Relaxed structures: Pnnm RuP2(010) on P-3c1 Mg4Ta2O9(0001)

3 cells of RuP2(010) on 2 of Mg4Ta2O9(0001), with [100] along [11-20]; the film is strained by +2.6% and +0.6% in the plane and −0.2% along its normal. The learned potential PET-MAD placed the film on the substrate, for up to three pairs of terminations. DFT then relaxed up to 6 Å on each side of the interface, with the rest of the substrate held and the rest of the film rigid, and the same atoms of each slab alone.

The strained slab of Pnnm RuP2(010) alone (48 P and 24 Ru atoms), relaxed in r2SCAN+rVV10:
72
Lattice="5.1353 0 0 0 8.8946 0 0 0 35.84" pbc="T T F"
P 1.121 1.542 6.894
P 1.121 4.507 6.894
P 1.121 7.472 6.894
Ru 4.587 0.06 7.775
Ru 4.588 3.025 7.776
Ru 4.588 5.989 7.775
P 2.795 1.542 8.368
P 2.795 4.507 8.368
P 2.795 7.472 8.368
P 0.214 0.059 9.843
P 0.214 3.024 9.844
P 0.214 5.989 9.844
Ru 1.939 1.542 10.586
Ru 1.939 4.507 10.586
Ru 1.939 7.472 10.586
P 3.647 0.059 11.317
P 3.647 3.024 11.317
P 3.647 5.989 11.317
P 1.102 1.545 12.775
P 1.102 4.51 12.775
P 1.102 7.475 12.775
Ru 4.515 0.058 13.511
Ru 4.515 3.023 13.511
Ru 4.515 5.988 13.511
P 2.791 1.541 14.246
P 2.791 4.506 14.246
P 2.791 7.471 14.246
P 0.224 0.062 15.714
P 0.224 3.027 15.714
P 0.224 5.992 15.714
Ru 1.946 1.542 16.452
Ru 1.946 4.507 16.452
Ru 1.946 7.472 16.452
P 3.671 0.06 17.184
P 3.671 3.025 17.184
P 3.671 5.99 17.184
P 1.102 1.545 18.655
P 1.102 4.51 18.655
P 1.102 7.475 18.655
Ru 4.515 0.058 19.391
Ru 4.515 3.023 19.391
Ru 4.515 5.988 19.391
P 2.791 1.541 20.126
P 2.791 4.506 20.126
P 2.791 7.471 20.126
P 0.224 0.062 21.594
P 0.224 3.027 21.594
P 0.224 5.992 21.594
Ru 1.946 1.542 22.332
Ru 1.946 4.507 22.332
Ru 1.946 7.472 22.332
P 3.671 0.06 23.064
P 3.671 3.025 23.064
P 3.671 5.99 23.064
P 1.094 1.547 24.539
P 1.094 4.512 24.539
P 1.094 7.476 24.539
Ru 4.515 0.063 25.245
Ru 4.515 3.027 25.245
Ru 4.515 5.992 25.245
P 2.796 1.544 26.01
P 2.796 4.509 26.01
P 2.796 7.474 26.01
P 0.259 0.063 27.456
P 0.259 3.028 27.456
P 0.259 5.992 27.456
Ru 1.989 1.54 28.105
Ru 1.989 4.505 28.105
Ru 1.989 7.47 28.105
P 3.684 0.065 28.858
P 3.684 3.03 28.858
P 3.684 5.995 28.858
